Relaxed structures from a DFT study of an adlayer of OH on Si/Ti-terminated C54-TiSi2(131) (axes a < b < c)

They can include metastable forms and reference structures, such as a clean host or a free molecule. Learned potentials proposed many of the starting structures, and made any amorphous part.

A slab (H9O9Si48Ti24), relaxed in rev-vdW-DF2 with the first 36 atoms held:
90
Lattice="11.2998 0 0 -0.3276 9.7828 0 0 0 25" pbc="T T F"
Ti 2.534 0.134 6.02
Si -0.004 1.211 6
Si 8.731 2.317 6.04
Ti 6.192 3.394 6.02
Si 3.653 4.472 6
Si 1.088 5.578 6.04
Ti 9.849 6.655 6.02
Si 7.311 7.733 6
Si 4.746 8.839 6.04
Si 6.667 0.95 6.575
Si 4.103 2.057 6.615
Ti 1.564 3.134 6.596
Si 10.325 4.211 6.575
Si 7.76 5.317 6.615
Ti 5.221 6.395 6.596
Si 2.682 7.472 6.575
Si 0.117 8.578 6.615
Ti 8.879 9.656 6.596
Si 4.083 0.167 8.302
Si 1.518 1.274 8.342
Ti 10.279 2.351 8.322
Si 7.74 3.428 8.302
Si 5.175 4.535 8.342
Ti 2.636 5.612 8.322
Si 0.098 6.689 8.302
Si 8.832 7.796 8.342
Ti 6.294 8.873 8.322
Si 8.189 1.013 8.918
Ti 5.651 2.09 8.898
Si 3.112 3.168 8.878
Si 0.547 4.274 8.918
Ti 9.308 5.351 8.898
Si 6.769 6.428 8.878
Si 4.204 7.535 8.918
Ti 1.666 8.612 8.898
Si 10.427 9.69 8.878
Ti 3.054 1.302 10.623
Si 0.532 2.416 10.61
Si 4.168 5.668 10.616
Ti 10.362 7.833 10.611
Si 7.814 8.92 10.631
Si 5.579 0.238 10.694
Si 9.254 3.51 10.672
Ti 6.707 4.559 10.656
Si 1.594 6.766 10.663
Si 8.274 6.489 11.136
Si 7.179 2.087 11.186
Si 4.614 3.229 11.152
Si 10.837 5.408 11.173
Si 3.195 8.635 11.163
Si 0.623 9.768 11.164
Ti 9.746 1.05 11.279
Ti 2.073 4.347 11.41
Ti 5.74 7.586 11.407
Si 0.576 7.919 12.811
Si 9.298 8.86 12.82
Si 4.53 1.405 12.852
Si 1.968 2.328 12.894
Ti 10.855 3.588 12.88
Si 5.571 5.587 12.896
Ti 3.141 6.82 12.932
Si 8.225 4.712 12.969
Ti 7.137 0.287 13.054
Si 8.668 2.327 13.265
Si 11.263 0.95 13.436
Si 3.679 4.101 13.49
Si 7.357 7.31 13.49
Si 4.595 8.831 13.516
Ti 6.185 3.24 13.58
Si 0.98 5.585 13.566
Ti 9.879 6.528 13.626
Ti 2.174 9.75 13.611
O 8.243 1.376 14.67
O 2.078 6.252 14.794
O 5.662 9.422 14.78
H 9.061 1.032 15.124
O 10.878 1.081 15.103
O 3.416 4.119 15.181
O 7.091 7.363 15.186
H 2.594 5.531 15.268
H 6.173 8.704 15.263
O 5.966 3.153 15.432
O 1.839 9.627 15.438
O 9.758 6.668 15.484
H 0.315 0.697 15.633
H 4.233 3.787 15.633
H 7.93 7.133 15.654
H 1.965 8.804 15.942
H 6.333 2.42 15.957
H 10.308 6.347 16.214

A slab (H9O9Si48Ti24), relaxed in rev-vdW-DF2 with the first 36 atoms held:
90
Lattice="11.2998 0 0 -0.3276 9.7828 0 0 0 25" pbc="T T F"
Ti 2.534 0.134 6.02
Si -0.004 1.211 6
Si 8.731 2.317 6.04
Ti 6.192 3.394 6.02
Si 3.653 4.472 6
Si 1.088 5.578 6.04
Ti 9.849 6.655 6.02
Si 7.311 7.733 6
Si 4.746 8.839 6.04
Si 6.667 0.95 6.575
Si 4.103 2.057 6.615
Ti 1.564 3.134 6.596
Si 10.325 4.211 6.575
Si 7.76 5.317 6.615
Ti 5.221 6.395 6.596
Si 2.682 7.472 6.575
Si 0.117 8.578 6.615
Ti 8.879 9.656 6.596
Si 4.083 0.167 8.302
Si 1.518 1.274 8.342
Ti 10.279 2.351 8.322
Si 7.74 3.428 8.302
Si 5.175 4.535 8.342
Ti 2.636 5.612 8.322
Si 0.098 6.689 8.302
Si 8.832 7.796 8.342
Ti 6.294 8.873 8.322
Si 8.189 1.013 8.918
Ti 5.651 2.09 8.898
Si 3.112 3.168 8.878
Si 0.547 4.274 8.918
Ti 9.308 5.351 8.898
Si 6.769 6.428 8.878
Si 4.204 7.535 8.918
Ti 1.666 8.612 8.898
Si 10.427 9.69 8.878
Ti 3.064 1.287 10.617
Si 0.534 2.404 10.571
Ti 6.71 4.564 10.639
Si 4.164 5.68 10.643
Ti 10.362 7.855 10.638
Si 7.819 8.908 10.634
Si 5.598 0.235 10.684
Si 9.25 3.506 10.655
Si 1.592 6.779 10.679
Si 4.615 3.235 11.124
Si 10.835 5.407 11.129
Ti 9.739 1.046 11.196
Si 7.215 2.112 11.19
Si 8.266 6.492 11.184
Si 0.926 0.036 11.26
Si 3.194 8.631 11.261
Ti 2.068 4.331 11.369
Ti 5.73 7.587 11.431
Si 4.514 1.392 12.835
Si 1.968 2.344 12.848
Ti 10.87 3.553 12.821
Si 0.607 7.87 12.796
Si 8.276 4.642 12.928
Si 5.63 5.565 12.892
Si 9.363 8.95 12.893
Ti 7.188 0.324 13.008
Ti 3.117 6.739 13.032
Si 8.861 2.282 13.307
Si 11.218 1.084 13.511
Ti 6.226 3.217 13.53
Si 3.731 4.083 13.487
Si 0.918 5.523 13.507
Si 7.37 7.402 13.474
Ti 2.446 0.015 13.599
Ti 9.862 6.524 13.607
Si 4.692 8.865 13.565
O 8.13 1.392 14.595
O 3.959 7.725 14.659
O 1.927 6.069 14.814
O 5.752 9.567 14.762
H 7.544 1.894 15.239
O 3.464 4.06 15.209
O 7.11 7.415 15.171
H 2.422 5.328 15.272
H 3.306 8.139 15.293
H 6.25 8.864 15.274
O 6.339 3.091 15.398
H 3.285 3.156 15.528
O 9.77 6.658 15.465
O 2.164 9.517 15.46
H 7.953 7.181 15.629
H 5.942 3.617 16.109
H 1.449 9.561 16.113
H 10.374 6.387 16.171

A slab (H12O12Si48Ti24), relaxed in rev-vdW-DF2 with the first 36 atoms held:
96
Lattice="11.2998 0 0 -0.3276 9.7828 0 0 0 25" pbc="T T F"
Ti 2.534 0.134 6.02
Si -0.004 1.211 6
Si 8.731 2.317 6.04
Ti 6.192 3.394 6.02
Si 3.653 4.472 6
Si 1.088 5.578 6.04
Ti 9.849 6.655 6.02
Si 7.311 7.733 6
Si 4.746 8.839 6.04
Si 6.667 0.95 6.575
Si 4.103 2.057 6.615
Ti 1.564 3.134 6.596
Si 10.325 4.211 6.575
Si 7.76 5.317 6.615
Ti 5.221 6.395 6.596
Si 2.682 7.472 6.575
Si 0.117 8.578 6.615
Ti 8.879 9.656 6.596
Si 4.083 0.167 8.302
Si 1.518 1.274 8.342
Ti 10.279 2.351 8.322
Si 7.74 3.428 8.302
Si 5.175 4.535 8.342
Ti 2.636 5.612 8.322
Si 0.098 6.689 8.302
Si 8.832 7.796 8.342
Ti 6.294 8.873 8.322
Si 8.189 1.013 8.918
Ti 5.651 2.09 8.898
Si 3.112 3.168 8.878
Si 0.547 4.274 8.918
Ti 9.308 5.351 8.898
Si 6.769 6.428 8.878
Si 4.204 7.535 8.918
Ti 1.666 8.612 8.898
Si 10.427 9.69 8.878
Ti 3.061 1.287 10.611
Si 0.513 2.402 10.601
Si 4.156 5.699 10.635
Ti 10.371 7.831 10.604
Si 7.82 8.936 10.619
Si 5.599 0.227 10.673
Si 9.208 3.501 10.652
Ti 6.682 4.59 10.728
Si 1.585 6.764 10.662
Si 4.587 3.241 11.131
Si 10.806 5.365 11.1
Si 8.269 6.515 11.14
Si 0.635 9.772 11.131
Si 7.152 2.118 11.203
Si 3.208 8.632 11.225
Ti 9.756 1.064 11.306
Ti 2.055 4.32 11.338
Ti 5.745 7.593 11.481
Si 4.548 1.426 12.832
Si 1.963 2.304 12.822
Si 0.534 7.971 12.808
Si 9.358 8.868 12.82
Si 8.254 4.684 12.862
Ti 7.229 0.301 12.982
Ti 10.827 3.594 12.991
Ti 3.104 6.787 12.994
Si 5.511 5.681 13.116
Si 8.678 2.295 13.286
Si 3.647 4.129 13.382
Si 0.945 5.628 13.358
Si 0.012 0.855 13.524
Si 7.454 7.481 13.468
Si 4.738 8.926 13.522
Ti 6.189 3.276 13.599
Ti 9.871 6.491 13.587
Ti 2.191 9.749 13.555
O 3.618 8.079 14.539
O 8.373 1.255 14.65
O 1.885 6.064 14.74
O 5.992 5.173 14.76
O 5.77 9.54 14.762
O 10.966 3.617 14.903
O 3.464 4.069 15.132
O 11.014 0.914 15.215
H 7.614 1.699 15.211
H 2.317 5.301 15.214
O 7.305 7.573 15.172
H 5.184 5.054 15.312
H 3.071 8.461 15.308
H 6.283 8.867 15.293
H 10.043 0.837 15.38
O 6.443 2.617 15.413
H 11.061 2.742 15.35
O 9.85 6.165 15.396
O 1.996 9.704 15.441
H 3.379 3.159 15.475
H 7.95 7.008 15.648
H 10.198 5.282 15.67
H 1.49 0.139 15.9
H 6.563 3.297 16.098

A slab (H12O12Si48Ti24), relaxed in rev-vdW-DF2 with the first 36 atoms held:
96
Lattice="11.2998 0 0 -0.3276 9.7828 0 0 0 25" pbc="T T F"
Ti 2.534 0.134 6.02
Si -0.004 1.211 6
Si 8.731 2.317 6.04
Ti 6.192 3.394 6.02
Si 3.653 4.472 6
Si 1.088 5.578 6.04
Ti 9.849 6.655 6.02
Si 7.311 7.733 6
Si 4.746 8.839 6.04
Si 6.667 0.95 6.575
Si 4.103 2.057 6.615
Ti 1.564 3.134 6.596
Si 10.325 4.211 6.575
Si 7.76 5.317 6.615
Ti 5.221 6.395 6.596
Si 2.682 7.472 6.575
Si 0.117 8.578 6.615
Ti 8.879 9.656 6.596
Si 4.083 0.167 8.302
Si 1.518 1.274 8.342
Ti 10.279 2.351 8.322
Si 7.74 3.428 8.302
Si 5.175 4.535 8.342
Ti 2.636 5.612 8.322
Si 0.098 6.689 8.302
Si 8.832 7.796 8.342
Ti 6.294 8.873 8.322
Si 8.189 1.013 8.918
Ti 5.651 2.09 8.898
Si 3.112 3.168 8.878
Si 0.547 4.274 8.918
Ti 9.308 5.351 8.898
Si 6.769 6.428 8.878
Si 4.204 7.535 8.918
Ti 1.666 8.612 8.898
Si 10.427 9.69 8.878
Ti 3.055 1.285 10.616
Si 0.524 2.409 10.602
Ti 6.705 4.567 10.647
Si 4.163 5.681 10.624
Si 1.618 6.747 10.64
Ti 10.37 7.83 10.613
Si 7.823 8.921 10.595
Si 5.571 0.23 10.682
Si 9.263 3.509 10.654
Si 7.151 2.09 11.109
Si 4.6 3.228 11.124
Si 8.279 6.504 11.14
Si 0.939 0.011 11.24
Si 10.83 5.397 11.189
Si 3.195 8.637 11.243
Ti 9.749 1.057 11.33
Ti 2.065 4.318 11.431
Ti 5.749 7.607 11.409
Si 0.659 7.811 12.683
Si 4.497 1.393 12.836
Si 1.975 2.26 12.829
Si 9.223 8.857 12.796
Ti 7.168 0.293 12.942
Ti 10.777 3.54 12.941
Si 8.163 4.761 12.935
Si 5.621 5.588 12.867
Ti 3.207 6.805 12.997
Si 8.549 2.368 13.161
Ti 6.155 3.245 13.52
Si 3.698 4.057 13.461
Si 1.073 5.577 13.466
Si 7.38 7.359 13.52
Si 11.253 1.008 13.579
Ti 9.908 6.519 13.578
Si 4.703 8.863 13.595
Ti 2.139 9.72 13.668
O 11.06 4.914 14.53
O 8.324 1.457 14.673
O 10.855 2.306 14.741
O 4.253 7.567 14.673
O 5.801 9.633 14.731
O 2.024 6.159 14.79
O 0.174 9.746 14.842
H 10.971 8.892 14.99
H 7.602 1.843 15.232
H 10.012 2.051 15.19
O 3.382 4.041 15.161
O 7.228 7.497 15.226
H 2.573 5.459 15.253
H 3.612 8 15.322
H 6.308 8.94 15.251
O 6.234 3.236 15.42
H -0.039 4.512 15.401
O 9.994 7.367 15.373
O 2.687 9.388 15.486
H 4.157 3.673 15.638
H 8.147 7.519 15.599
H 6.535 3.963 15.988
H 10.523 6.915 16.054
H 1.939 9.484 16.101

A slab (H12O12Si48Ti24), relaxed in rev-vdW-DF2 with the first 36 atoms held:
96
Lattice="11.2998 0 0 -0.3276 9.7828 0 0 0 25" pbc="T T F"
Ti 2.534 0.134 6.02
Si -0.004 1.211 6
Si 8.731 2.317 6.04
Ti 6.192 3.394 6.02
Si 3.653 4.472 6
Si 1.088 5.578 6.04
Ti 9.849 6.655 6.02
Si 7.311 7.733 6
Si 4.746 8.839 6.04
Si 6.667 0.95 6.575
Si 4.103 2.057 6.615
Ti 1.564 3.134 6.596
Si 10.325 4.211 6.575
Si 7.76 5.317 6.615
Ti 5.221 6.395 6.596
Si 2.682 7.472 6.575
Si 0.117 8.578 6.615
Ti 8.879 9.656 6.596
Si 4.083 0.167 8.302
Si 1.518 1.274 8.342
Ti 10.279 2.351 8.322
Si 7.74 3.428 8.302
Si 5.175 4.535 8.342
Ti 2.636 5.612 8.322
Si 0.098 6.689 8.302
Si 8.832 7.796 8.342
Ti 6.294 8.873 8.322
Si 8.189 1.013 8.918
Ti 5.651 2.09 8.898
Si 3.112 3.168 8.878
Si 0.547 4.274 8.918
Ti 9.308 5.351 8.898
Si 6.769 6.428 8.878
Si 4.204 7.535 8.918
Ti 1.666 8.612 8.898
Si 10.427 9.69 8.878
Ti 3.058 1.284 10.582
Si 0.51 2.415 10.605
Ti 6.707 4.544 10.616
Si 4.171 5.679 10.622
Ti 10.38 7.797 10.59
Si 7.83 8.923 10.595
Si 5.584 0.232 10.657
Si 9.25 3.5 10.661
Si 1.601 6.772 10.68
Si 4.594 3.244 11.138
Si 7.197 2.092 11.165
Si 10.822 5.377 11.241
Si 8.246 6.509 11.234
Si 0.605 9.765 11.224
Ti 9.72 1.077 11.345
Si 3.183 8.649 11.26
Ti 2.085 4.35 11.36
Ti 5.726 7.599 11.382
Si 4.505 1.381 12.743
Si 2.052 2.34 12.806
Si 8.228 4.599 12.755
Si 0.543 7.863 12.797
Si 9.384 8.857 12.817
Ti 7.201 0.305 12.942
Si 5.681 5.569 12.877
Ti 10.835 3.531 12.965
Ti 3.19 6.807 12.988
Si 0.055 1.05 13.337
Si 7.366 7.589 13.334
Ti 6.217 3.192 13.533
Si 3.693 4.16 13.455
Si 1.032 5.568 13.593
Si 4.726 8.889 13.631
Ti 2.168 9.776 13.648
Si 8.704 2.273 13.666
Ti 9.789 6.482 13.656
O 8.544 0.817 14.637
O 0.747 4.195 14.665
O 4.354 7.547 14.667
O 9.698 3.067 14.849
O 2.054 6.385 14.774
O 5.752 9.71 14.796
O 0.5 0.545 14.923
O 7.808 7.11 14.929
H 5.763 0.806 15.13
H 9.462 3.98 15.155
O 3.497 4.134 15.185
H 7.304 6.319 15.213
H 10.974 9.528 15.192
O 6.038 2.71 15.342
H 2.592 5.731 15.291
H 3.728 7.92 15.349
H 2.678 3.643 15.409
H 0.119 4.522 15.365
O 10.091 5.723 15.442
H 8.015 0.901 15.456
O 2.72 9.446 15.454
H 5.277 3.107 15.814
H 2.062 9.704 16.124
H 9.588 6.161 16.151

A slab (H12O12Si48Ti24), relaxed in rev-vdW-DF2 with the first 36 atoms held:
96
Lattice="11.2998 0 0 -0.3276 9.7828 0 0 0 25" pbc="T T F"
Ti 2.534 0.134 6.02
Si -0.004 1.211 6
Si 8.731 2.317 6.04
Ti 6.192 3.394 6.02
Si 3.653 4.472 6
Si 1.088 5.578 6.04
Ti 9.849 6.655 6.02
Si 7.311 7.733 6
Si 4.746 8.839 6.04
Si 6.667 0.95 6.575
Si 4.103 2.057 6.615
Ti 1.564 3.134 6.596
Si 10.325 4.211 6.575
Si 7.76 5.317 6.615
Ti 5.221 6.395 6.596
Si 2.682 7.472 6.575
Si 0.117 8.578 6.615
Ti 8.879 9.656 6.596
Si 4.083 0.167 8.302
Si 1.518 1.274 8.342
Ti 10.279 2.351 8.322
Si 7.74 3.428 8.302
Si 5.175 4.535 8.342
Ti 2.636 5.612 8.322
Si 0.098 6.689 8.302
Si 8.832 7.796 8.342
Ti 6.294 8.873 8.322
Si 8.189 1.013 8.918
Ti 5.651 2.09 8.898
Si 3.112 3.168 8.878
Si 0.547 4.274 8.918
Ti 9.308 5.351 8.898
Si 6.769 6.428 8.878
Si 4.204 7.535 8.918
Ti 1.666 8.612 8.898
Si 10.427 9.69 8.878
Si 5.575 0.239 10.649
Ti 3.063 1.292 10.602
Si 0.511 2.434 10.631
Ti 6.697 4.561 10.629
Si 4.18 5.653 10.59
Si 1.572 6.762 10.649
Si 7.821 8.921 10.598
Si 9.254 3.512 10.689
Ti 10.34 7.836 10.717
Si 3.163 8.633 11.141
Si 7.176 2.142 11.198
Si 4.598 3.236 11.169
Si 10.839 5.37 11.239
Si 8.242 6.489 11.168
Si 0.621 9.776 11.155
Ti 2.09 4.368 11.376
Ti 5.712 7.581 11.373
Ti 9.706 1.077 11.451
Ti 7.147 0.257 12.83
Si 4.578 1.354 12.836
Si 2.083 2.336 12.815
Si 8.19 4.657 12.839
Ti 3.162 6.784 12.838
Si 0.641 7.894 12.759
Si 5.654 5.604 12.899
Ti 10.862 3.575 13.019
Si 9.207 8.905 13.035
Si 0.12 1.01 13.393
Si 3.701 4.195 13.444
Ti 6.166 3.239 13.54
Si 7.28 7.451 13.472
Si 4.625 8.796 13.495
Si 8.658 2.323 13.552
Ti 9.87 6.477 13.632
Ti 2.201 9.728 13.611
Si 1.061 5.616 13.72
O 7.776 1.168 14.611
O 9.694 8.459 14.712
O 9.671 2.974 14.807
O 0.734 4.256 14.762
O 2.234 6.436 14.806
O -0.017 0.983 15.101
H 1.537 3.804 15.116
O 3.424 4.125 15.164
O 7.225 7.47 15.169
O 4.979 8.762 15.179
H 7.18 1.633 15.259
H 10.218 2.264 15.261
H 2.738 5.758 15.33
O 9.83 5.818 15.338
H 8.881 8.263 15.258
H 10.959 0.094 15.388
O 2.279 9.222 15.397
O 6.141 3.17 15.453
H 6.411 7.941 15.495
H 4.187 3.681 15.601
H 9.912 4.876 15.585
H 2.09 8.28 15.599
H 4.153 9.002 15.664
H 6.55 3.808 16.062

A slab (H15O15Si48Ti24), relaxed in rev-vdW-DF2 with the first 36 atoms held:
102
Lattice="11.2998 0 0 -0.3276 9.7828 0 0 0 25" pbc="T T F"
Ti 2.534 0.134 6.02
Si -0.004 1.211 6
Si 8.731 2.317 6.04
Ti 6.192 3.394 6.02
Si 3.653 4.472 6
Si 1.088 5.578 6.04
Ti 9.849 6.655 6.02
Si 7.311 7.733 6
Si 4.746 8.839 6.04
Si 6.667 0.95 6.575
Si 4.103 2.057 6.615
Ti 1.564 3.134 6.596
Si 10.325 4.211 6.575
Si 7.76 5.317 6.615
Ti 5.221 6.395 6.596
Si 2.682 7.472 6.575
Si 0.117 8.578 6.615
Ti 8.879 9.656 6.596
Si 4.083 0.167 8.302
Si 1.518 1.274 8.342
Ti 10.279 2.351 8.322
Si 7.74 3.428 8.302
Si 5.175 4.535 8.342
Ti 2.636 5.612 8.322
Si 0.098 6.689 8.302
Si 8.832 7.796 8.342
Ti 6.294 8.873 8.322
Si 8.189 1.013 8.918
Ti 5.651 2.09 8.898
Si 3.112 3.168 8.878
Si 0.547 4.274 8.918
Ti 9.308 5.351 8.898
Si 6.769 6.428 8.878
Si 4.204 7.535 8.918
Ti 1.666 8.612 8.898
Si 10.427 9.69 8.878
Si 0.518 2.415 10.567
Si 4.14 5.672 10.611
Si 1.606 6.755 10.638
Si 7.77 8.937 10.582
Si 5.585 0.245 10.665
Ti 3.033 1.31 10.661
Si 9.243 3.499 10.707
Ti 6.697 4.586 10.707
Ti 10.334 7.869 10.674
Si 4.614 3.23 11.132
Si 10.825 5.416 11.115
Si 0.912 0.035 11.245
Ti 9.722 1.037 11.238
Si 7.242 2.139 11.208
Si 8.224 6.555 11.228
Si 3.185 8.65 11.266
Ti 2.07 4.311 11.384
Ti 5.702 7.574 11.399
Si 4.554 1.349 12.725
Si 8.339 4.587 12.743
Si 0.682 7.87 12.679
Ti 7.114 0.359 12.947
Ti 10.802 3.63 12.932
Si 9.168 8.98 12.944
Si 1.919 2.404 13.004
Si 5.56 5.62 12.982
Ti 3.154 6.769 12.966
Si 11.186 1.162 13.257
Si 3.705 4.203 13.436
Si 0.96 5.59 13.395
Si 7.277 7.619 13.37
Ti 6.155 3.152 13.526
Ti 9.887 6.607 13.516
Si 4.679 8.883 13.634
Ti 2.134 9.777 13.618
O 8.013 1.68 14.467
O 9.703 8.425 14.549
O 6.059 5.123 14.574
O 2.251 1.891 14.716
Si 8.674 3.267 14.718
O 4.224 7.557 14.659
O 10.285 3.347 14.846
O 1.91 6.104 14.812
O -0.002 0.704 14.909
O 5.738 9.668 14.862
H 10.396 9.005 14.976
H 6.637 5.779 15.055
O 7.255 7.308 15.075
H 5.722 0.785 15.187
H 2.824 2.59 15.157
O 3.463 4.065 15.159
H 1.637 6.968 15.215
H 0.648 1.308 15.34
H 7.662 1.323 15.314
H 3.515 7.939 15.275
O 5.715 2.474 15.38
O 2.175 8.863 15.399
H 2.91 4.819 15.48
H 6.758 8.017 15.541
H 10.22 4.987 15.61
O 10.059 5.97 15.559
H 4.938 2.966 15.717
H 9.265 6.182 16.088
H 7.112 3.482 16.226
O 8.076 3.71 16.191
H 2.001 9.409 16.184

A slab (H15O15Si48Ti24), relaxed in rev-vdW-DF2 with the first 36 atoms held:
102
Lattice="11.2998 0 0 -0.3276 9.7828 0 0 0 25" pbc="T T F"
Ti 2.534 0.134 6.02
Si -0.004 1.211 6
Si 8.731 2.317 6.04
Ti 6.192 3.394 6.02
Si 3.653 4.472 6
Si 1.088 5.578 6.04
Ti 9.849 6.655 6.02
Si 7.311 7.733 6
Si 4.746 8.839 6.04
Si 6.667 0.95 6.575
Si 4.103 2.057 6.615
Ti 1.564 3.134 6.596
Si 10.325 4.211 6.575
Si 7.76 5.317 6.615
Ti 5.221 6.395 6.596
Si 2.682 7.472 6.575
Si 0.117 8.578 6.615
Ti 8.879 9.656 6.596
Si 4.083 0.167 8.302
Si 1.518 1.274 8.342
Ti 10.279 2.351 8.322
Si 7.74 3.428 8.302
Si 5.175 4.535 8.342
Ti 2.636 5.612 8.322
Si 0.098 6.689 8.302
Si 8.832 7.796 8.342
Ti 6.294 8.873 8.322
Si 8.189 1.013 8.918
Ti 5.651 2.09 8.898
Si 3.112 3.168 8.878
Si 0.547 4.274 8.918
Ti 9.308 5.351 8.898
Si 6.769 6.428 8.878
Si 4.204 7.535 8.918
Ti 1.666 8.612 8.898
Si 10.427 9.69 8.878
Si 0.509 2.419 10.564
Si 4.121 5.671 10.586
Si 7.795 8.912 10.554
Si 5.56 0.243 10.71
Ti 3.032 1.326 10.679
Si 9.258 3.485 10.674
Ti 6.701 4.584 10.658
Si 1.605 6.801 10.693
Ti 10.334 7.871 10.706
Si 7.226 2.12 11.109
Ti 9.719 1.022 11.205
Si 4.614 3.231 11.158
Si 10.849 5.436 11.197
Ti 5.722 7.542 11.246
Si 0.919 0.026 11.266
Si 8.225 6.546 11.296
Si 3.214 8.669 11.259
Ti 2.062 4.355 11.404
Si 4.604 1.333 12.75
Si 8.41 4.542 12.678
Si 0.671 7.845 12.771
Si 1.901 2.454 12.949
Ti 10.811 3.571 12.871
Si 5.594 5.628 12.871
Ti 7.06 0.44 12.982
Ti 3.229 6.87 13.012
Si 9.144 9.01 12.96
Si 11.148 1.198 13.264
Si 7.156 7.747 13.252
Ti 6.271 3.187 13.443
Si 3.726 4.282 13.391
Ti 2.414 0.09 13.564
Si 1.021 5.572 13.589
Ti 9.807 6.612 13.561
O 7.711 1.805 14.218
Si 8.949 2.885 14.401
O 6.199 5.098 14.473
Si 4.221 9.054 14.473
O 0.443 0.417 14.749
O 2.295 2.021 14.655
O 0.417 4.332 14.68
O 9.543 8.515 14.667
H 6.954 5.611 14.853
O 2.08 6.266 14.874
O 7.171 7.338 14.946
O 4.434 7.44 14.888
H 10.337 9.006 15.011
H 2.826 2.769 15.079
H 5.359 7.199 15.142
O 5.642 9.738 15.086
O 3.569 4.144 15.155
H 0.835 1.144 15.293
H 11.059 4.807 15.274
H 1.786 7.098 15.291
H 5.891 0.897 15.383
O 9.822 5.891 15.444
H 7.822 7.922 15.392
H 3.06 4.928 15.491
O 5.726 2.724 15.642
O 2.908 9.412 15.571
H 4.985 3.384 15.764
O 8.584 3.516 15.917
H 3.244 0.489 16.03
H 8.998 4.421 15.996
H 6.54 3.08 16.072
H 9.842 6.593 16.117

A slab (H15O15Si48Ti24), relaxed in rev-vdW-DF2 with the first 36 atoms held:
102
Lattice="11.2998 0 0 -0.3276 9.7828 0 0 0 25" pbc="T T F"
Ti 2.534 0.134 6.02
Si -0.004 1.211 6
Si 8.731 2.317 6.04
Ti 6.192 3.394 6.02
Si 3.653 4.472 6
Si 1.088 5.578 6.04
Ti 9.849 6.655 6.02
Si 7.311 7.733 6
Si 4.746 8.839 6.04
Si 6.667 0.95 6.575
Si 4.103 2.057 6.615
Ti 1.564 3.134 6.596
Si 10.325 4.211 6.575
Si 7.76 5.317 6.615
Ti 5.221 6.395 6.596
Si 2.682 7.472 6.575
Si 0.117 8.578 6.615
Ti 8.879 9.656 6.596
Si 4.083 0.167 8.302
Si 1.518 1.274 8.342
Ti 10.279 2.351 8.322
Si 7.74 3.428 8.302
Si 5.175 4.535 8.342
Ti 2.636 5.612 8.322
Si 0.098 6.689 8.302
Si 8.832 7.796 8.342
Ti 6.294 8.873 8.322
Si 8.189 1.013 8.918
Ti 5.651 2.09 8.898
Si 3.112 3.168 8.878
Si 0.547 4.274 8.918
Ti 9.308 5.351 8.898
Si 6.769 6.428 8.878
Si 4.204 7.535 8.918
Ti 1.666 8.612 8.898
Si 10.427 9.69 8.878
Si 0.506 2.407 10.561
Si 4.129 5.669 10.596
Si 7.79 8.925 10.569
Si 5.583 0.241 10.671
Ti 3.037 1.312 10.697
Si 9.229 3.503 10.687
Ti 6.694 4.574 10.664
Si 1.596 6.766 10.661
Ti 10.345 7.875 10.681
Si 4.597 3.237 11.125
Ti 9.718 1.035 11.236
Si 7.233 2.142 11.203
Si 10.821 5.436 11.159
Si 8.24 6.515 11.223
Si 3.191 8.641 11.233
Si 0.916 0.031 11.302
Ti 2.047 4.316 11.408
Ti 5.715 7.562 11.361
Si 0.677 7.83 12.697
Si 4.622 1.349 12.758
Ti 10.828 3.589 12.805
Si 8.335 4.569 12.762
Ti 7.133 0.332 12.938
Si 5.559 5.596 12.918
Ti 3.167 6.767 12.947
Si 9.209 8.996 12.946
Si 1.887 2.35 12.977
Si 7.325 7.599 13.284
Si 11.049 1.263 13.402
Si 3.674 4.194 13.401
Ti 6.232 3.182 13.619
Si 0.972 5.537 13.605
Ti 9.837 6.569 13.61
Si 4.706 8.813 13.597
Ti 2.207 9.749 13.595
O 7.848 1.664 14.413
Si 9.043 2.907 14.375
O 9.745 8.471 14.547
O 6.063 5.143 14.615
O 2.296 1.843 14.685
O 0.474 4.224 14.673
O 4.3 7.478 14.663
O 2 6.261 14.832
O 5.815 9.524 14.779
O 7.357 7.327 14.964
H 10.426 9.048 14.991
O 11.218 0.818 15.056
H 2.91 2.488 15.127
H 7.205 1.727 15.218
O 3.545 4.146 15.156
H 5.244 5.059 15.167
H 6.917 6.456 15.156
H 1.778 7.173 15.183
H -0.118 4.655 15.348
H 3.632 7.848 15.302
H 6.311 8.808 15.255
H 0.687 1.335 15.4
O 5.886 2.574 15.414
O 2.169 8.858 15.372
H 2.905 4.842 15.451
O 9.966 5.898 15.466
O 8.969 3.429 15.934
H 9.255 4.384 15.98
H 5.284 2.967 16.064
H 9.685 6.596 16.084
H 1.997 9.401 16.159
